Relaxed point defects in GeSnO4 (P2/c)

Each is one defect in a periodic cell, named by the atoms that it adds and removes. Nearby atoms may have rearranged, and its site needn't be the most stable one. Unless it was free, the lattice is the bulk crystal's, which may come from another functional.

Sn in place of one O atom (Ge16O63Sn17, charge +2), loosely relaxed in r2SCAN:
96
Lattice="9.1061 -5.5155 -0.1601 -9.1061 -5.5155 0.1601 0.2648 -5.5155 -9.9782" pbc="T T T"
O 3.86 -11.445 -9.845
O -0.776 -6.201 -9.708
O -0.732 -11.631 -9.584
O 3.673 -8.925 -9.593
O -1.157 -14.251 -9.508
O -5.297 -11.579 -9.54
O -0.945 -8.961 -9.471
O -5.501 -8.913 -9.317
Ge 4.858 -10.135 -8.851
Sn -2.306 -12.718 -8.799
Sn 2.552 -7.381 -8.793
Ge 0.22 -10.17 -8.729
Sn -2.076 -7.376 -8.656
Ge 0.243 -5.107 -8.722
Sn 2.963 -12.593 -8.604
Ge -4.344 -10.179 -8.621
Sn 0.548 -13.782 -8.452
O 1.418 -8.988 -7.981
O 5.9 -8.883 -8.033
O 5.736 -11.589 -7.933
O -3.191 -8.943 -7.86
O 1.185 -11.644 -7.827
O -3.376 -11.528 -7.667
O 1.234 -6.251 -7.733
O 3.709 -10.551 -7.293
O -0.905 -13.143 -7.102
O -5.422 -10.501 -7.078
O -0.811 -10.484 -7.135
O 3.594 -7.65 -7.059
O -0.91 -5.134 -7.084
O -0.966 -7.693 -6.97
O -5.343 -7.637 -6.74
Sn 7.01 -9.254 -6.371
Sn 2.473 -9.234 -6.26
Ge 4.678 -6.368 -6.273
Ge 0.157 -11.767 -6.153
Sn -6.648 -9.205 -6.111
Sn -2.111 -9.241 -6.142
Ge 0.139 -6.433 -6.143
Ge -4.292 -6.306 -6.077
O 5.925 -7.589 -5.616
O 1.292 -13.08 -5.503
O 5.691 -10.418 -5.392
O -3.156 -7.565 -5.375
O 1.32 -7.646 -5.433
O 1.151 -10.433 -5.287
O 1.127 -4.957 -5.341
O -3.456 -10.459 -5.245
O -0.914 -11.534 -4.658
O 3.667 -6.072 -4.714
O 3.516 -8.897 -4.553
O -0.856 -6.066 -4.587
O -5.42 -6.018 -4.559
O -1.036 -3.396 -4.52
O -5.621 -8.914 -4.404
O -1.042 -8.905 -4.445
Sn 6.934 -7.316 -3.878
Ge 4.639 -10.148 -3.795
Ge -4.465 -10.161 -3.675
Ge 0.101 -10.139 -3.698
Sn -2.175 -7.269 -3.653
Sn 2.376 -7.308 -3.739
Ge 0.107 -4.651 -3.737
Sn -6.722 -7.293 -3.643
O 5.788 -8.895 -3.072
O 1.243 -3.403 -3.009
O 1.055 -11.594 -2.888
O -3.319 -8.898 -2.947
O 1.248 -8.904 -2.927
O 5.656 -6.05 -2.934
O 1.096 -6.046 -2.779
O -3.491 -6.015 -2.736
O 3.646 -4.946 -2.26
O -0.951 -4.951 -2.153
O -0.929 -10.48 -2.141
O -5.507 -4.916 -2.054
O -1.104 -7.598 -1.973
O 3.41 -7.591 -2.012
O -1.122 -2.128 -2.02
O -5.724 -7.588 -1.926
Ge 4.653 -6.348 -1.386
Sn -2.263 -9.221 -1.27
Sn 2.31 -3.746 -1.313
Ge 0.07 -0.915 -1.327
Sn 2.302 -9.23 -1.229
Ge -4.59 -6.327 -1.198
Ge 0.02 -6.322 -1.242
Sn -2.269 -3.725 -1.21
O 5.709 -7.636 -0.566
O -3.499 -7.617 -0.522
O 1.168 -2.176 -0.497
O 5.635 -4.963 -0.43
O 1.136 -7.636 -0.33
O 1.003 -4.98 -0.317
O -8.031 -5.118 -0.244
O -3.538 -4.989 -0.207

Sn in place of one O atom (Ge16O63Sn17, charge +4), loosely relaxed in r2SCAN:
96
Lattice="9.1061 -5.5155 -0.1601 -9.1061 -5.5155 0.1601 0.2648 -5.5155 -9.9782" pbc="T T T"
O 3.841 -11.361 -9.925
O -0.82 -6.289 -9.735
O 3.675 -8.879 -9.58
O -0.651 -11.829 -9.503
O -5.308 -11.553 -9.549
O -0.983 -9.037 -9.471
O -0.952 -14.586 -9.441
O -5.521 -8.888 -9.285
Ge 4.861 -10.108 -8.878
Sn 2.526 -7.329 -8.78
Ge 0.061 -5.083 -8.79
Sn -2.351 -12.695 -8.733
Sn 3.058 -12.538 -8.673
Ge 0.242 -10.153 -8.722
Sn -2.119 -7.43 -8.674
Ge -4.365 -10.175 -8.605
Sn 0.527 -13.559 -8.478
O 5.945 -8.893 -8.057
O 5.68 -11.632 -7.966
O 1.413 -8.965 -7.98
O 1.276 -11.677 -7.827
O -3.213 -8.952 -7.835
O 1.19 -6.12 -7.789
O -3.41 -11.504 -7.632
O 3.706 -10.559 -7.322
O -0.86 -5.027 -7.161
O -0.956 -13.1 -7.092
O -5.464 -10.493 -7.076
O -0.764 -10.489 -7.138
O 3.584 -7.634 -7.064
O -0.983 -7.652 -6.991
O -5.458 -7.664 -6.773
Sn 2.481 -9.233 -6.266
Sn 6.989 -9.239 -6.345
Ge 0.148 -6.419 -6.176
Ge 4.66 -6.362 -6.247
Ge 0.162 -11.768 -6.108
Sn -6.665 -9.252 -6.069
Sn -2.099 -9.239 -6.134
Ge -4.322 -6.333 -6.084
O 5.911 -7.588 -5.609
O 1.285 -13.119 -5.517
O 1.325 -7.631 -5.463
O 5.676 -10.436 -5.415
O -3.185 -7.58 -5.383
O 1.172 -10.445 -5.274
O 1.105 -4.956 -5.348
O -3.456 -10.452 -5.244
O 3.653 -6.048 -4.71
O -0.901 -11.532 -4.632
O 3.512 -8.905 -4.558
O -5.428 -6.031 -4.567
O -0.876 -6.047 -4.632
O -1.033 -3.391 -4.522
O -5.613 -8.896 -4.404
O -1.024 -8.898 -4.448
Sn 6.93 -7.316 -3.872
Ge 4.633 -10.16 -3.799
Sn 2.38 -7.316 -3.751
Ge -4.453 -10.138 -3.673
Ge 0.115 -10.136 -3.684
Sn -2.165 -7.269 -3.659
Ge 0.097 -4.648 -3.735
Sn -6.719 -7.298 -3.625
O 5.786 -8.908 -3.09
O 1.245 -3.406 -2.999
O -3.298 -8.887 -2.941
O 1.249 -8.899 -2.908
O 5.67 -6.036 -2.943
O 1.089 -11.576 -2.84
O 1.095 -6.046 -2.804
O -3.484 -6.026 -2.728
O 3.659 -4.93 -2.273
O -0.964 -4.987 -2.153
O -0.92 -10.506 -2.142
O 3.413 -7.589 -2.023
O -5.487 -4.917 -2.03
O -1.121 -2.158 -2.026
O -5.69 -7.597 -1.914
O -1.082 -7.625 -1.943
Ge 4.662 -6.345 -1.421
Sn -2.239 -9.246 -1.275
Ge 0.054 -6.33 -1.274
Sn 2.326 -3.738 -1.301
Ge 0.053 -0.936 -1.327
Sn 2.315 -9.229 -1.219
Ge -4.561 -6.344 -1.186
Sn -2.287 -3.746 -1.233
O 5.671 -7.666 -0.579
O -3.417 -7.654 -0.482
O 1.178 -2.142 -0.495
O 5.661 -4.968 -0.428
O 0.972 -10.526 -0.287
O 1.229 -7.578 -0.32
O 0.968 -4.967 -0.315
O -3.505 -5.036 -0.171

Sn in place of one O atom (Ge16O63Sn17, charge +6), loosely relaxed in r2SCAN:
96
Lattice="9.1061 -5.5155 -0.1601 -9.1061 -5.5155 0.1601 0.2648 -5.5155 -9.9782" pbc="T T T"
O 3.729 -11.476 -9.801
O -0.799 -6.046 -9.759
O 3.611 -8.899 -9.602
O -5.215 -11.736 -9.546
O -0.639 -11.688 -9.462
O -1.046 -8.887 -9.49
O -0.84 -14.436 -9.421
O -5.511 -9.201 -9.4
Sn 0.611 -13.14 -8.751
Sn 4.302 -13.079 -8.815
Ge 4.708 -10.111 -8.838
Ge 0.166 -9.951 -8.801
Sn 2.511 -7.351 -8.772
Sn -2.319 -12.84 -8.698
Ge 0.221 -4.926 -8.737
Ge -4.308 -10.404 -8.648
Sn -1.894 -7.221 -8.646
O 5.645 -11.702 -7.958
O 1.437 -9.024 -7.971
O 5.945 -8.981 -8.039
O -3.295 -8.919 -7.927
O -7.712 -9.194 -7.809
O 1.131 -6.236 -7.812
O -3.276 -11.538 -7.609
O -0.794 -13.07 -7.152
O -0.661 -10.494 -7.185
O 3.727 -10.476 -7.226
O -0.914 -5.104 -7.206
O -5.39 -10.551 -7.087
O 3.589 -7.649 -7.064
O -0.962 -7.713 -6.96
O -5.638 -7.559 -6.874
Sn 6.983 -9.322 -6.321
Sn -2.15 -9.231 -6.167
Sn 2.462 -9.216 -6.208
Ge 0.162 -6.401 -6.166
Ge 4.67 -6.382 -6.245
Sn -6.618 -9.274 -6.098
Ge 0.03 -11.804 -5.981
Ge -4.462 -6.302 -6.027
O 1.295 -13.049 -5.593
O 5.936 -7.598 -5.631
O 5.652 -10.463 -5.363
O -3.267 -7.575 -5.428
O 1.327 -7.611 -5.449
O 1.088 -4.917 -5.375
O 1.106 -10.441 -5.276
O -3.456 -10.446 -5.25
O -0.912 -6.011 -4.661
O 3.655 -6.013 -4.721
O -1.008 -11.481 -4.583
O -1.067 -8.862 -4.489
O 3.511 -8.872 -4.523
O -5.506 -5.991 -4.539
O -1.047 -3.328 -4.537
O -5.616 -8.855 -4.422
Ge 4.603 -10.149 -3.771
Sn 6.854 -7.295 -3.847
Ge 0.079 -4.601 -3.785
Ge -4.464 -10.104 -3.674
Ge 0.071 -10.072 -3.691
Sn -2.207 -7.261 -3.702
Sn 2.395 -7.26 -3.748
Sn -6.778 -7.278 -3.639
O 5.738 -8.873 -3.062
O 1.222 -8.843 -2.965
O 1.189 -3.342 -3.027
O 1.041 -11.541 -2.863
O -3.32 -8.869 -2.93
O 1.091 -5.969 -2.866
O 5.621 -5.996 -2.906
O -3.502 -6.025 -2.745
O 3.579 -4.891 -2.282
O -0.978 -4.904 -2.174
O -0.927 -10.434 -2.142
O -1.131 -7.559 -1.969
O 3.42 -7.576 -2.016
O -5.496 -4.933 -2.026
O -1.218 -2.075 -1.966
O -5.724 -7.597 -1.938
Ge 0.045 -6.27 -1.395
Ge 4.559 -6.224 -1.404
Sn -2.25 -9.236 -1.25
Sn 2.266 -9.239 -1.3
Sn 2.257 -3.686 -1.327
Ge 0.043 -0.869 -1.324
Ge -4.55 -6.391 -1.223
Sn -2.341 -3.713 -1.23
O -3.39 -7.671 -0.475
O 1.199 -7.53 -0.521
O 1.111 -2.132 -0.476
O 5.571 -7.579 -0.411
O 5.565 -4.918 -0.396
O 1.016 -10.53 -0.328
O 0.916 -4.923 -0.313
O -3.465 -5.076 -0.208

Sn in place of one O atom (Ge16O63Sn17, charge +3, atomic moments summing to 0.9 μB), loosely relaxed in r2SCAN:
96
Lattice="9.1061 -5.5155 -0.1601 -9.1061 -5.5155 0.1601 0.2648 -5.5155 -9.9782" pbc="T T T"
O 3.839 -11.408 -9.884
O -0.789 -6.209 -9.7
O 3.669 -8.903 -9.583
O -1.103 -14.409 -9.473
O -0.68 -11.751 -9.53
O -5.304 -11.566 -9.549
O -0.961 -8.998 -9.472
O -5.497 -8.906 -9.31
Ge 4.85 -10.13 -8.862
Sn -2.33 -12.751 -8.771
Sn 2.536 -7.351 -8.783
Ge 0.229 -10.165 -8.725
Sn -2.086 -7.392 -8.666
Ge 0.166 -5.047 -8.73
Sn 3.033 -12.586 -8.627
Ge -4.34 -10.184 -8.62
Sn 0.522 -13.616 -8.501
O 1.415 -8.981 -7.98
O 5.903 -8.899 -8.029
O 5.702 -11.619 -7.949
O -3.191 -8.95 -7.855
O 1.231 -11.672 -7.821
O 1.217 -6.177 -7.755
O -3.386 -11.531 -7.661
O 3.703 -10.567 -7.303
O -0.933 -13.126 -7.095
O -5.434 -10.498 -7.083
O -0.782 -10.486 -7.134
O 3.588 -7.642 -7.06
O -0.893 -5.082 -7.124
O -0.971 -7.673 -6.98
O -5.384 -7.666 -6.739
Sn 7.001 -9.247 -6.35
Sn 2.477 -9.238 -6.264
Ge 4.676 -6.367 -6.265
Ge 0.146 -6.428 -6.162
Ge 0.158 -11.772 -6.13
Sn -6.646 -9.238 -6.083
Sn -2.103 -9.241 -6.141
Ge -4.304 -6.322 -6.074
O 5.921 -7.589 -5.608
O 1.291 -13.108 -5.517
O 5.684 -10.428 -5.4
O -3.164 -7.573 -5.379
O 1.323 -7.641 -5.449
O 1.166 -10.447 -5.278
O 1.115 -4.954 -5.349
O -3.454 -10.456 -5.248
O 3.66 -6.06 -4.718
O -0.905 -11.537 -4.643
O 3.516 -8.903 -4.557
O -0.865 -6.053 -4.614
O -5.423 -6.027 -4.56
O -1.033 -3.391 -4.515
O -5.618 -8.907 -4.396
O -1.031 -8.904 -4.449
Sn 6.934 -7.313 -3.869
Ge 4.638 -10.154 -3.796
Ge -4.461 -10.153 -3.675
Ge 0.109 -10.138 -3.691
Sn -2.167 -7.269 -3.657
Sn 2.381 -7.312 -3.748
Ge 0.103 -4.648 -3.737
Sn -6.726 -7.295 -3.634
O 5.789 -8.901 -3.081
O -3.31 -8.894 -2.951
O 1.241 -3.402 -3.001
O 1.071 -11.582 -2.856
O 1.251 -8.901 -2.923
O 5.66 -6.043 -2.939
O 1.094 -6.045 -2.798
O -3.488 -6.023 -2.735
O 3.648 -4.939 -2.266
O -0.961 -4.969 -2.153
O -0.93 -10.491 -2.146
O -1.098 -7.61 -1.96
O 3.416 -7.591 -2.023
O -5.497 -4.918 -2.045
O -1.123 -2.133 -2.011
O -5.71 -7.592 -1.921
Ge 4.654 -6.345 -1.401
Sn -2.26 -9.238 -1.281
Ge 0.037 -6.324 -1.266
Sn 2.316 -3.738 -1.305
Ge 0.057 -0.909 -1.311
Sn 2.313 -9.228 -1.23
Ge -4.575 -6.336 -1.195
Sn -2.278 -3.73 -1.22
O 5.696 -7.644 -0.57
O -3.467 -7.638 -0.511
O 1.172 -2.146 -0.493
O 5.636 -4.966 -0.43
O 1.009 -10.554 -0.345
O 1.181 -7.606 -0.35
O 0.978 -4.97 -0.319
O -3.518 -5.012 -0.198

Sn in place of one O atom (Ge16O63Sn17, charge +5, atomic moments summing to 0.8 μB), loosely relaxed in r2SCAN:
96
Lattice="9.1061 -5.5155 -0.1601 -9.1061 -5.5155 0.1601 0.2648 -5.5155 -9.9782" pbc="T T T"
O 8.306 -11.506 -9.924
O 3.738 -11.496 -9.791
O -5.238 -11.734 -9.558
O 3.59 -8.904 -9.595
O -0.665 -11.675 -9.504
O -1.028 -8.875 -9.49
O -0.798 -14.364 -9.421
O -5.499 -9.199 -9.405
Ge 9.317 -10.338 -8.908
Sn 4.336 -13.097 -8.803
Ge 4.709 -10.102 -8.841
Ge 0.153 -9.989 -8.799
Sn 2.488 -7.342 -8.769
Sn -2.228 -12.864 -8.698
Ge -4.307 -10.424 -8.654
Sn -1.859 -7.194 -8.656
Sn 0.861 -12.904 -8.614
O 1.391 -14.674 -7.969
O 5.658 -11.706 -7.957
O 1.408 -9.02 -7.972
O 5.941 -8.983 -8.047
O -3.285 -8.938 -7.934
O 1.107 -6.204 -7.837
O -3.291 -11.584 -7.638
O -0.715 -10.501 -7.187
O 3.731 -10.479 -7.229
O -0.921 -5.086 -7.207
O -0.867 -13.113 -7.089
O -5.389 -10.555 -7.088
O 3.572 -7.651 -7.067
O -0.969 -7.702 -6.957
O -5.616 -7.569 -6.865
Sn 6.991 -9.291 -6.327
Ge 4.672 -6.39 -6.256
Sn -2.15 -9.239 -6.18
Sn 2.451 -9.222 -6.222
Ge 0.159 -6.387 -6.184
Sn -6.628 -9.281 -6.103
Ge 0.029 -11.831 -6.015
Ge -4.455 -6.295 -6.024
O 1.288 -13.08 -5.562
O 5.908 -7.608 -5.605
O 1.322 -7.607 -5.464
O 5.657 -10.456 -5.365
O -3.269 -7.582 -5.43
O 1.085 -4.924 -5.368
O -3.454 -10.454 -5.255
O 1.099 -10.457 -5.304
O -0.911 -6.025 -4.662
O 3.651 -6.018 -4.726
O -0.995 -11.5 -4.591
O -1.071 -8.875 -4.5
O 3.503 -8.878 -4.533
O -5.505 -5.996 -4.538
O -1.062 -3.35 -4.509
O -5.616 -8.867 -4.424
Ge 4.599 -10.147 -3.768
Sn 2.384 -7.264 -3.755
Sn 6.861 -7.301 -3.841
Ge 0.071 -4.62 -3.772
Ge -4.46 -10.113 -3.674
Ge 0.07 -10.09 -3.71
Sn -2.213 -7.272 -3.707
Sn -6.778 -7.287 -3.638
O 1.226 -8.86 -2.989
O 5.735 -8.876 -3.049
O 1.19 -3.358 -3.022
O 1.04 -11.549 -2.868
O -3.314 -8.884 -2.921
O 1.078 -5.987 -2.857
O 5.616 -6.007 -2.909
O -3.51 -6.033 -2.751
O 3.575 -4.896 -2.281
O -0.93 -10.432 -2.154
O -0.98 -4.917 -2.162
O -1.141 -7.57 -1.992
O 3.419 -7.576 -2.023
O -5.506 -4.933 -2.028
O -1.219 -2.068 -1.954
O -5.723 -7.605 -1.937
Ge 0.028 -6.302 -1.37
Ge 4.557 -6.226 -1.403
Sn 2.251 -9.222 -1.297
Sn 2.25 -3.695 -1.32
Ge 0.044 -0.851 -1.318
Sn -2.228 -9.222 -1.225
Ge -4.549 -6.394 -1.219
Sn -2.332 -3.716 -1.222
O -3.388 -7.662 -0.458
O 1.154 -7.571 -0.537
O 1.106 -2.127 -0.482
O 5.586 -7.571 -0.407
O 5.557 -4.911 -0.401
O 1.021 -10.525 -0.334
O 0.923 -4.933 -0.317
O -3.479 -5.067 -0.219
